Relaxed structures from a DFT study of Ruddlesden-Popper Sr3Ti2O7; (001) film at +3% biaxial strain

They can include metastable forms, forms that only their symmetry keeps from distorting, and reference structures, such as a clean host or a free molecule. Many lattices were held, and may come from another functional. Learned potentials proposed many of the starting structures, and made any amorphous part.

A crystal, started in the Ruddlesden–Popper n = 2 structure (Sr3Ti2O7), loosely relaxed in PBEsol while clamped as a (001) film:
{"group": "C2/m", "cell": {"a": 5.661, "b": 5.661, "c": 10.304, "beta": 105.62}, "sites": [["O", "2d", 0, 0.5, 0.5], ["O", "4i", 0.1835, 0.5, 0.8887], ["O", "8j", 0.1563, 0.247, 0.3073], ["Sr", "2c", 0, 0, 0.5], ["Sr", "4i", 0.194, 0, 0.8657], ["Ti", "4i", 0.1152, 0.5, 0.6962]]}

A crystal, started in the Ruddlesden–Popper n = 2 structure (Sr3Ti2O7), relaxed in PBEsol while clamped as a (001) film:
{"group": "Cmc2_1", "cell": {"a": 19.781, "b": 5.661, "c": 5.661}, "sites": [["O", "4a", 0, 0.2232, 0.0262], ["O", "8b", 0.0915, 0.4942, 0.764], ["O", "8b", 0.1012, 0.004, 0.7641], ["O", "8b", 0.1942, 0.2768, 0.0245], ["Sr", "4a", 0, 0.2475, 0.4895], ["Sr", "8b", 0.1833, 0.26, 0.4952], ["Ti", "8b", 0.098, 0.2488, 0.9887]]}

A crystal, started in the Ruddlesden–Popper n = 2 structure (Sr3Ti2O7), relaxed in r2SCAN+rVV10 while clamped as a (001) film:
{"group": "Cmc2_1", "cell": {"a": 19.887, "b": 5.667, "c": 5.667}, "sites": [["O", "4a", 0, 0.2351, 0.0235], ["O", "8b", 0.0935, 0.495, 0.7639], ["O", "8b", 0.0987, 0.0041, 0.7639], ["O", "8b", 0.1939, 0.2646, 0.0211], ["Sr", "4a", 0, 0.2484, 0.4927], ["Sr", "8b", 0.1833, 0.2553, 0.4974], ["Ti", "8b", 0.0977, 0.2494, 0.9899]]}

A crystal, started in the Ruddlesden–Popper n = 2 structure (Sr3Ti2O7), relaxed in LDA while clamped as a (001) film:
{"group": "Cmc2_1", "cell": {"a": 19.591, "b": 5.608, "c": 5.608}, "sites": [["O", "4a", 0, 0.2223, 0.0252], ["O", "8b", 0.0914, 0.495, 0.7621], ["O", "8b", 0.1012, 0.0034, 0.7624], ["O", "8b", 0.1945, 0.2775, 0.0238], ["Sr", "4a", 0, 0.2475, 0.4915], ["Sr", "8b", 0.1831, 0.2598, 0.4967], ["Ti", "8b", 0.098, 0.2489, 0.9911]]}
